Hexagonal Ti3Fe2Ga3 from first principles

This crystal was modelled from Ti3Co2Ga3 (P-62m; itself a constructed crystal) by replacing Co by Fe.

How was it computed?
Structure relaxed by r2SCAN in a DFT program. Relaxed separately: the hybrid HSE06 and PBEsol.

Computing times, on virtual CPUs of a shared Intel Xeon server
Method | k-points | One run
r2SCAN | 6×6×12 | 2.2 min on 1 CPU
PBEsol | 6×6×12 | 90 s on 1 CPU
r2SCAN+rVV10 | 6×6×12 | 80 s on 1 CPU
HSEsol | 5×5×10 | 2.5 min on 4 CPUs
HSE06 | 5×5×10 | 2.6 min on 4 CPUs
One run is the wall time to compute the 8-atom cell from scratch, at fixed geometry with those k-points, plus any analysis of its bands, orbitals and charges, which differs between methods.

The properties listed below are for a state with no moment on Fe. HSE06 tends to make a metal's bands too wide and its moments too large, so a GGA is often nearer to measurement. The density of states is a broadened average over interpolated bands, and can be 20% or more from the value at the Fermi level itself.

Where are the atoms?
The crystal is hexagonal (P-62m). Its primitive cell in POSCAR format:
Ti3Fe2Ga3
1.0
6.6377 0 0
-3.3188 5.7484 0
0 0 2.9788
Ti Fe Ga
3 2 3
Direct
0.4217 0 0
0.5783 0.5783 0
0 0.4217 0
0.3333 0.6667 0.5
0.6667 0.3333 0.5
0.7655 0 0.5
0.2345 0.2345 0.5
0 0.7655 0.5

What is known of its stability?
At 0 K, r2SCAN finds no imaginary vibration at the zone centre.

What does the calculation predict?
Formation energy (eV/atom): r2SCAN gives −0.307, HSE06 gives −0.126, PBEsol gives −0.458
Volume per atom (Å³): r2SCAN gives 14.21, HSE06 gives 14.16, PBEsol gives 13.96
Bulk modulus (GPa): HSE06 gives 155, PBEsol gives 152
Density of states at E_F (states/eV per atom): r2SCAN gives 0.73, HSE06 gives 0.56, PBEsol gives 0.74
Shear modulus (GPa): HSE06 gives 86, PBEsol gives 82
Debye temperature from elasticity (K): HSE06 gives 488, PBEsol gives 474

It has no band gap in r2SCAN, and the states at the Fermi level are mainly Fe d and Ti d. It has none in HSEsol or HSE06 either.